Relaxed structures from a DFT study of anatase TiO2 with 1 Hf for Ti in 8 formula units; (101) film at -2% biaxial strain

They can include metastable forms, forms that only their symmetry keeps from distorting, and reference structures, such as a clean host or a free molecule. Many lattices were held, and may come from another functional. Learned potentials proposed many of the starting structures, and made any amorphous part.

A crystal, started in the anatase structure (HfTi7O16), relaxed in PBEsol while clamped as a (101) film:
{"group": "Cm", "cell": {"a": 7.675, "b": 7.438, "c": 9.634, "beta": 92.54}, "sites": [["Hf", "2a", 0.4892, 0.5, 0.5023], ["O", "2a", 0.0001, 0.5, 0.7123], ["O", "2a", 0.0163, 0, 0.2849], ["O", "2a", 0.0223, 0.5, 0.2867], ["O", "2a", 0.2341, 0.5, 0.5517], ["O", "2a", 0.2441, 0.5, 0.9607], ["O", "2a", 0.2476, 0, 0.9606], ["O", "2a", 0.249, 0, 0.5514], ["O", "2a", 0.4993, 0.5, 0.7184], ["O", "4b", 0.2532, 0.2497, 0.7959], ["O", "4b", 0.2575, 0.2481, 0.2039], ["O", "4b", 0.4792, 0.24, 0.4474], ["O", "4b", 0.499, 0.2499, 0.04], ["Ti", "2a", 0.256, 0.5, 0.7549], ["Ti", "2a", 0.2601, 0, 0.7539], ["Ti", "2a", 0.4905, 0, 0.5046], ["Ti", "4b", 0.0109, 0.253, 0.2409], ["Ti", "4b", 0.2439, 0.2496, 0.0033]]}

A crystal, started in the anatase structure (HfTi7O16), relaxed in r2SCAN+rVV10 while clamped as a (101) film:
{"group": "Cm", "cell": {"a": 7.683, "b": 7.447, "c": 9.605, "beta": 92.51}, "sites": [["Hf", "2a", 0.4897, 0.5, 0.5023], ["O", "2a", 0.0004, 0.5, 0.7129], ["O", "2a", 0.014, 0, 0.2842], ["O", "2a", 0.0196, 0.5, 0.2857], ["O", "2a", 0.2349, 0.5, 0.5511], ["O", "2a", 0.2442, 0.5, 0.9612], ["O", "2a", 0.2484, 0, 0.9611], ["O", "2a", 0.2495, 0, 0.5507], ["O", "2a", 0.4997, 0.5, 0.719], ["O", "4b", 0.2529, 0.2498, 0.7952], ["O", "4b", 0.2568, 0.2481, 0.2044], ["O", "4b", 0.4821, 0.2401, 0.4486], ["O", "4b", 0.4987, 0.2503, 0.0394], ["Ti", "2a", 0.2563, 0.5, 0.755], ["Ti", "2a", 0.2603, 0, 0.7539], ["Ti", "2a", 0.4911, 0, 0.5048], ["Ti", "4b", 0.0101, 0.253, 0.241], ["Ti", "4b", 0.2433, 0.2495, 0.0031]]}

A crystal, started in the anatase structure (HfTi7O16), relaxed in LDA while clamped as a (101) film:
{"group": "Cm", "cell": {"a": 7.609, "b": 7.383, "c": 9.56, "beta": 92.7}, "sites": [["Hf", "2a", 0.4881, 0.5, 0.5021], ["O", "2a", 0.0188, 0, 0.2847], ["O", "2a", 0.0261, 0.5, 0.2878], ["O", "2a", 0.2329, 0.5, 0.5517], ["O", "2a", 0.2439, 0.5, 0.9609], ["O", "2a", 0.2468, 0, 0.9607], ["O", "2a", 0.2483, 0, 0.5513], ["O", "2a", 0.4995, 0.5, 0.7186], ["O", "2a", 0.4999, 0, 0.7125], ["O", "4b", 0.2539, 0.2498, 0.796], ["O", "4b", 0.2587, 0.2477, 0.2041], ["O", "4b", 0.4758, 0.24, 0.4467], ["O", "4b", 0.4993, 0.2496, 0.0398], ["Ti", "2a", 0.2539, 0.5, 0.7551], ["Ti", "2a", 0.2582, 0, 0.754], ["Ti", "2a", 0.4895, 0, 0.504], ["Ti", "4b", 0.0121, 0.2529, 0.2411], ["Ti", "4b", 0.245, 0.2496, 0.0032]]}
